Relaxed structures from a DFT study of a C dangling bond (backed by three Si) near the interface of SiO2 on the polar faces of 4H-SiC (model 3)

They can include metastable forms and reference structures, such as a clean host or a free molecule. Learned potentials proposed many of the starting structures, and made any amorphous part.

A periodic cell (C182H15O124Si238, charge -1), relaxed in HSE06:
559
Lattice="10.6704 11.089 0 -11.524 11.089 0 -0.2774 0.1456 26.3739" pbc="T T T"
C 4.118 4.492 0.611
C 3.269 7.483 0.598
C 3.688 15.586 0.613
C 2.844 18.579 0.596
C -0.968 3.015 0.744
C 5.503 9.645 0.691
C -5.592 9.652 0.684
C -3.499 11.883 0.681
C 7.601 11.879 0.684
C -6.485 12.621 0.713
C 4.597 12.616 0.712
C -1.4 14.104 0.743
C -4.397 14.852 0.687
C 6.705 14.856 0.686
C 0.033 0.055 0.76
C 1.961 2.184 0.751
C 1.15 5.222 0.758
C -1.806 5.971 0.803
C -4.791 6.714 0.774
C 6.306 6.71 0.774
C 0.329 8.174 0.805
C -2.59 8.98 0.828
C 8.509 8.98 0.825
C -8.683 10.418 0.836
C 2.406 10.414 0.843
C -0.395 11.145 0.761
C 1.524 13.273 0.758
C 0.723 16.312 0.757
C -2.232 17.057 0.804
C -0.093 19.264 0.806
Si -6.899 10.959 1.245
Si -7.761 13.79 1.201
Si 3.28 13.842 1.245
Si 0.736 3.493 1.346
Si -2.249 4.244 1.33
Si 2.868 5.729 1.272
Si 5.006 7.937 1.31
Si -6.089 7.959 1.306
Si 4.181 10.885 1.29
Si -1.771 12.356 1.283
Si 9.346 12.354 1.285
Si -4.856 13.101 1.294
Si 6.306 13.118 1.318
Si 0.291 14.588 1.347
Si -2.692 15.328 1.328
Si -5.684 16.061 1.305
Si 5.416 16.076 1.31
Si 2.434 16.837 1.272
Si -0.107 6.456 1.377
Si -3.074 7.209 1.359
Si 2.026 8.658 1.381
Si -0.875 9.448 1.417
Si -3.932 10.192 1.366
Si 7.172 10.182 1.376
Si -0.537 17.548 1.377
Si -3.501 18.292 1.356
Si 1.605 19.762 1.381
Si -1.296 20.538 1.416
Si -9.892 11.639 1.624
Si 1.191 11.635 1.631
C 0.743 3.5 3.239
C -2.247 4.238 3.223
C 2.88 5.731 3.185
C -3.086 7.217 3.242
C -6.093 7.943 3.205
C 5.004 7.941 3.206
C -3.936 10.164 3.243
C 7.162 10.163 3.247
C -6.937 10.879 3.205
C 4.165 10.888 3.205
C -1.797 12.366 3.209
C 9.299 12.366 3.208
C -4.787 13.115 3.214
C 6.297 13.112 3.206
C -7.815 13.857 3.175
C 3.291 13.852 3.171
C 0.316 14.589 3.239
C -2.673 15.327 3.224
C -5.671 16.068 3.2
C 5.427 16.07 3.2
C 2.455 16.821 3.183
C -3.512 18.305 3.24
C -0.101 6.461 3.26
C 2.036 8.667 3.268
C -0.924 9.428 3.293
C -0.528 17.549 3.26
C 1.61 19.756 3.268
C -1.35 20.515 3.292
C -9.912 11.633 3.417
C 1.184 11.634 3.421
Si 2.461 3.996 3.83
Si -3.525 5.477 3.84
Si 4.58 6.21 3.832
Si -4.381 8.439 3.848
Si -5.235 11.395 3.838
Si 5.871 11.387 3.849
Si -3.094 13.598 3.84
Si 8.011 13.599 3.839
Si -6.095 14.334 3.812
Si 5.006 14.347 3.821
Si 2.027 15.093 3.83
Si -3.955 16.56 3.837
Si 4.153 17.31 3.832
Si 0.312 1.794 3.907
Si -0.534 4.735 3.862
Si 1.609 6.942 3.872
Si -1.375 7.698 3.882
Si 6.718 8.431 3.851
Si -7.356 9.179 3.861
Si 3.739 9.168 3.864
Si 0.763 9.886 3.948
Si -2.226 10.656 3.873
Si 8.877 10.653 3.875
Si -8.173 12.141 3.879
Si 2.914 12.138 3.888
Si -0.123 12.883 3.909
Si -0.966 15.826 3.862
Si 1.181 18.037 3.872
Si -1.802 18.786 3.882
Si 0.341 20.978 3.945
C 2.457 4.004 5.739
C -3.523 5.476 5.736
C 4.584 6.217 5.731
C -4.379 8.429 5.744
C 6.718 8.428 5.745
C -5.225 11.383 5.742
C 5.872 11.383 5.742
C -3.085 13.603 5.743
C 8.008 13.602 5.737
C -6.085 14.346 5.721
C 5.013 14.345 5.721
C 2.034 15.091 5.734
C -3.949 16.564 5.736
C 4.158 17.306 5.73
C 0.318 1.789 5.788
C -0.528 4.741 5.757
C 1.609 6.953 5.766
C -1.38 7.696 5.773
C -7.361 9.171 5.762
C 3.737 9.174 5.759
C 0.759 9.902 5.822
C -2.231 10.649 5.767
C 8.867 10.648 5.767
C -8.198 12.135 5.774
C 2.901 12.135 5.774
C -0.108 12.878 5.789
C -0.954 15.83 5.757
C 1.182 18.04 5.766
C -1.807 18.785 5.773
C 0.332 20.99 5.82
Si -4.803 13.111 6.342
Si 6.295 13.112 6.347
Si -5.661 16.069 6.344
Si 5.436 16.074 6.346
Si 0.757 3.515 6.383
Si -2.235 4.244 6.354
Si 2.885 5.72 6.373
Si -0.097 6.466 6.386
Si -3.093 7.202 6.364
Si -6.086 7.938 6.368
Si 5.012 7.934 6.369
Si 2.039 8.669 6.408
Si -0.957 9.417 6.41
Si 7.155 10.148 6.368
Si -3.945 10.151 6.366
Si -6.927 10.895 6.377
Si 4.17 10.894 6.381
Si -9.911 11.643 6.4
Si 1.182 11.643 6.402
Si -1.814 12.375 6.382
Si 9.286 12.374 6.381
Si -7.784 13.863 6.363
Si 3.313 13.864 6.366
Si 0.329 14.604 6.382
Si -2.662 15.331 6.355
Si 2.459 16.811 6.372
Si -0.523 17.554 6.386
Si -3.518 18.288 6.364
Si 1.614 19.759 6.408
Si -1.381 20.504 6.41
C -2.226 4.248 8.236
C -3.084 7.203 8.249
C -4.804 13.107 8.23
C 6.293 13.107 8.23
C -7.791 13.862 8.249
C 3.306 13.862 8.248
C -2.652 15.338 8.238
C -5.662 16.074 8.234
C 5.435 16.074 8.233
C -3.511 18.292 8.249
C 0.761 3.514 8.274
C 2.882 5.725 8.266
C -0.09 6.476 8.277
C -6.088 7.933 8.259
C 5.009 7.933 8.258
C 2.035 8.675 8.298
C -0.952 9.42 8.302
C -3.941 10.139 8.256
C 7.156 10.14 8.256
C -6.935 10.891 8.263
C 4.162 10.891 8.263
C -9.919 11.643 8.297
C 1.178 11.643 8.297
C -1.807 12.368 8.259
C 9.289 12.369 8.257
C 0.335 14.603 8.273
C 2.456 16.813 8.264
C -0.517 17.565 8.277
C 1.608 19.764 8.299
C -1.379 20.509 8.302
Si -3.941 3.753 8.828
Si -4.368 14.841 8.828
Si 2.041 2.283 8.914
Si -0.95 3.003 8.869
Si 4.152 4.488 8.882
Si 1.181 5.239 8.908
Si -1.797 5.98 8.874
Si -4.789 6.712 8.861
Si 6.308 6.711 8.861
Si 3.306 7.438 8.919
Si 0.329 8.196 8.941
Si -2.655 8.915 8.915
Si -5.653 9.658 8.878
Si 5.445 9.656 8.879
Si -8.639 10.402 8.912
Si 2.458 10.402 8.913
Si -0.535 11.147 8.927
Si 10.563 11.147 8.926
Si -3.516 11.871 8.855
Si 7.582 11.87 8.856
Si -6.521 12.625 8.864
Si 4.576 12.625 8.866
Si 1.614 13.372 8.915
Si -1.378 14.092 8.869
Si 3.725 15.578 8.882
Si 0.754 16.329 8.908
Si -2.224 17.068 8.875
Si 2.88 18.528 8.918
Si -0.097 19.285 8.942
Si -3.08 20.003 8.915
C -0.949 2.992 10.748
C -3.936 3.755 10.691
C -4.779 6.715 10.738
C -3.521 11.858 10.728
C 7.576 11.858 10.727
C -6.531 12.624 10.749
C 4.566 12.624 10.749
C -1.375 14.081 10.748
C -4.362 14.844 10.691
C -5.206 17.805 10.739
C -0.115 0.066 10.837
C 4.144 4.49 10.776
C 1.176 5.243 10.808
C -1.778 5.984 10.759
C 3.298 7.434 10.829
C -2.641 8.904 10.829
C -5.655 9.65 10.764
C 5.442 9.65 10.764
C -8.642 10.407 10.807
C 2.455 10.407 10.808
C -0.541 11.155 10.837
C -9.479 13.379 10.823
C 1.618 13.379 10.823
C 3.717 15.579 10.775
C 0.749 16.332 10.807
C -2.205 17.073 10.76
C 2.871 18.522 10.828
C -3.069 19.993 10.829
C 0.337 8.211 10.862
C -0.09 19.3 10.862
Si -2.216 4.248 11.298
Si -5.224 4.986 11.293
Si -4.803 13.11 11.27
Si 6.294 13.11 11.27
Si -2.644 15.337 11.298
Si -5.651 16.075 11.293
Si 0.738 3.518 11.402
Si -3.074 7.159 11.426
Si -6.074 7.919 11.38
Si 5.023 7.919 11.381
Si -3.943 10.139 11.377
Si 7.154 10.138 11.377
Si -6.926 10.893 11.383
Si 4.171 10.892 11.383
Si -9.918 11.65 11.43
Si 1.179 11.65 11.431
Si -1.859 12.383 11.418
Si 9.239 12.383 11.418
Si 0.311 14.607 11.403
Si -3.501 18.247 11.427
Si 2.871 5.703 11.468
Si -0.086 6.48 11.456
Si -9.047 8.699 11.486
Si 2.05 8.698 11.487
Si -0.948 9.439 11.508
Si -7.763 13.869 11.46
Si 3.334 13.869 11.461
Si 2.444 16.793 11.468
Si -0.514 17.569 11.456
Si -1.375 20.528 11.507
C -2.188 4.26 13.119
C -5.241 4.992 13.107
C -4.808 13.089 13.079
C 6.289 13.09 13.079
C -2.615 15.349 13.12
C -5.668 16.081 13.107
C 0.708 3.525 13.283
C -6.068 7.884 13.253
C 5.029 7.884 13.254
C -3.956 10.113 13.251
C 7.141 10.113 13.251
C -6.905 10.888 13.267
C 4.192 10.888 13.267
C -9.917 11.685 13.313
C 1.18 11.685 13.314
C -1.915 12.396 13.344
C 9.182 12.396 13.344
C 0.282 14.615 13.283
C 2.864 5.682 13.429
C -0.061 6.495 13.376
C -3.069 7.109 13.351
C -9.014 8.729 13.422
C 2.083 8.729 13.423
C -7.728 13.876 13.441
C 3.37 13.877 13.441
C 2.437 16.771 13.428
C -0.488 17.583 13.376
C -3.496 18.198 13.351
C -0.942 9.467 13.469
C -1.368 20.555 13.468
Si 0.238 1.803 13.828
Si -2.816 2.661 13.841
Si -4.355 8.355 13.827
Si 6.742 8.354 13.828
Si -5.198 11.427 13.76
Si 5.9 11.427 13.76
Si -0.189 12.892 13.829
Si -3.243 13.75 13.842
Si 4.206 17.232 13.849
Si -0.584 4.768 13.878
Si -3.561 5.269 13.861
Si 4.634 6.142 13.851
Si -8.163 12.119 13.908
Si 2.934 12.119 13.908
Si -5.874 14.395 13.871
Si 5.223 14.396 13.871
Si -1.011 15.857 13.879
Si -3.988 16.357 13.862
Si 2.389 3.919 14.028
Si 1.651 7.004 14.029
Si -1.383 7.689 14.002
Si -7.238 9.166 13.951
Si 3.859 9.166 13.952
Si -2.32 10.667 13.985
Si 8.778 10.666 13.984
Si 1.962 15.009 14.028
Si 1.224 18.093 14.028
Si -1.81 18.778 14.002
Si -10.289 10.001 14.057
Si 0.807 10.001 14.058
C -3.934 3.735 15.083
C -4.361 14.824 15.084
O 0.088 1.876 15.44
O -5.068 11.651 15.375
O 6.03 11.651 15.375
O -0.338 12.966 15.441
O -0.889 4.842 15.509
O -6.242 5.937 15.46
O 4.858 5.937 15.462
H -1.403 7.66 15.484
O -4.385 8.25 15.451
O 6.712 8.252 15.452
O -8.104 11.936 15.53
O 2.995 11.937 15.53
O -1.317 15.931 15.511
H -1.83 18.75 15.484
O -6.86 9.142 15.581
O 4.237 9.143 15.582
O -2.637 10.681 15.619
O 8.461 10.679 15.619
O 2.047 3.641 15.66
O 1.77 7.206 15.667
O -10.085 10.255 15.702
O 1.013 10.255 15.703
O 1.622 14.731 15.66
O 1.343 18.296 15.666
H -3.931 3.729 16.168
H -4.358 14.817 16.168
Si -3.984 11.102 16.439
Si 7.114 11.1 16.438
Si 1.01 2.656 16.503
Si -5.539 8.74 16.473
Si 5.558 8.74 16.474
Si 0.585 13.746 16.504
Si -9.129 11.266 16.583
Si 1.968 11.266 16.583
Si -0.581 4.893 17.093
Si 4.716 6.044 17.057
Si -1.009 15.982 17.096
Si 4.286 17.134 17.054
Si 1.867 6.765 17.221
Si 1.438 17.856 17.22
O -4.792 9.946 17.258
O 6.306 9.946 17.258
O -9.824 12.546 17.32
O 1.275 12.547 17.32
O 0.002 3.437 17.496
O 0.597 5.874 17.491
O 3.182 5.885 17.474
O -5.873 7.527 17.485
O 5.225 7.527 17.486
O -3.61 12.279 17.458
O 7.49 12.277 17.457
O -0.422 14.528 17.497
O 0.168 16.967 17.49
O 2.753 16.976 17.474
O -8.383 10.543 17.805
O 2.714 10.544 17.806
O -6.016 15.943 17.784
O 5.076 15.941 17.779
O -1.764 5.502 18.021
O -2.188 16.589 18.029
O 1.829 7.852 18.416
O 1.402 18.944 18.415
Si 7.181 12.747 18.949
Si -3.914 12.745 18.953
O -4.477 14.258 18.988
O 6.611 14.256 18.981
Si -5.785 15.185 19.191
Si 5.304 15.184 19.185
Si -1.467 6.277 19.444
O -0.578 7.649 19.426
Si -8.511 10.538 19.419
Si 2.584 10.537 19.419
Si -1.893 17.368 19.45
O -1.004 18.741 19.427
O -7.042 14.261 19.62
O 4.048 14.26 19.617
Si 0.92 8.22 19.72
O -4.991 11.769 19.677
O 6.106 11.768 19.676
Si 0.494 19.311 19.719
O -9.932 9.833 19.83
O 1.164 9.831 19.829
O -2.521 12.669 19.774
O 8.571 12.683 19.774
O -7.261 9.62 19.908
O 3.837 9.624 19.911
O -2.918 6.695 19.995
O -3.344 17.791 19.997
O -8.455 12.034 20.051
O 2.638 12.033 20.054
O -5.097 5.214 20.312
O -5.517 16.305 20.318
O -0.687 5.18 20.36
O -1.115 16.278 20.374
O -5.221 7.861 20.506
O 5.876 7.864 20.511
Si -4.318 6.55 20.776
Si -7.671 13.274 20.753
Si 3.421 13.274 20.752
Si -4.742 17.643 20.782
Si -6.316 8.935 21.03
Si 4.779 8.936 21.033
O 1.369 7.632 21.169
O 0.944 18.721 21.168
Si -5.241 11.69 21.29
Si 5.854 11.692 21.286
Si -2.461 12.755 21.383
Si 8.63 12.768 21.381
O -5.504 10.158 21.729
O 5.589 10.162 21.734
O -6.495 12.628 21.657
O 4.599 12.629 21.657
O -8.592 14.153 21.736
O 2.505 14.152 21.741
O -1.66 3.173 21.808
Si -0.734 4.487 21.817
O -2.074 14.249 21.8
Si -1.165 15.572 21.826
O -7.28 8.137 22.037
O 3.813 8.141 22.04
O -1.41 11.718 22.018
O 9.685 11.73 22.01
O -3.919 12.329 21.964
O 7.172 12.336 21.965
O 2.794 5.708 22.093
O 2.369 16.798 22.095
O -3.981 6.359 22.348
Si 2.474 7.283 22.304
Si 2.049 18.375 22.303
O 0.706 4.143 22.426
O 0.28 15.235 22.434
O -4.403 17.463 22.354
Si 2.307 4.258 22.624
Si 1.878 15.35 22.622
O -1.456 5.536 22.787
O -1.895 16.602 22.805
O -2.343 9.621 23.285
O 8.747 9.635 23.279
Si -2.847 5.98 23.427
Si -3.281 17.07 23.442
Si -1.607 11.052 23.473
Si 9.494 11.06 23.462
O 2.025 7.607 23.861
O 1.601 18.696 23.86
O -11.235 11.043 24.128
O -0.131 11.04 24.131
O 2.706 4.188 24.201
O 2.289 15.276 24.201
O -2.448 7.263 24.297
O -2.853 18.364 24.29
Si -3.041 8.731 24.443
Si -3.458 19.822 24.437
O -3.337 4.895 24.488
O 6.461 8.621 24.54
O -2.508 11.903 24.488
O 8.581 11.92 24.468
O -3.79 16.02 24.522
O -4.643 8.62 24.552
O -4.341 13.537 24.65
O -6.246 15.23 24.595
O 4.849 15.226 24.624
O -7.127 9.11 24.692
O 3.969 9.098 24.701
O -5.116 11.093 24.65
O 5.952 11.097 24.687
O 6.692 13.511 24.683
O 4.062 6.392 24.768
O 3.64 17.493 24.77
Si 3.916 4.802 25.12
Si -7.923 7.741 25.062
Si 3.171 7.721 25.063
Si 3.485 15.914 25.119
Si -5.711 9.692 25.21
Si 5.388 9.666 25.213
Si -3.955 12.094 25.208
Si 7.154 12.078 25.208
Si -4.787 14.953 25.212
Si 6.325 14.964 25.209
Si -10.704 11.487 25.58
Si 0.387 11.487 25.584
O 1.344 1.967 25.728
O 0.934 13.056 25.733
O -2.533 9.391 25.817
O 8.546 9.412 25.812
O -9.372 10.541 25.805
O 1.738 10.557 25.81
H -1.21 3.182 26.021
H 0.82 5.357 26.034
H 4.327 12.744 25.988
H -1.647 14.271 26.019
H 0.389 16.45 26.034
H -2.053 6.136 26.088
H -5.047 6.866 26.054
H 6.047 6.854 26.054
H 0.049 8.332 26.082
H -2.481 17.22 26.089
H -0.372 19.423 26.083
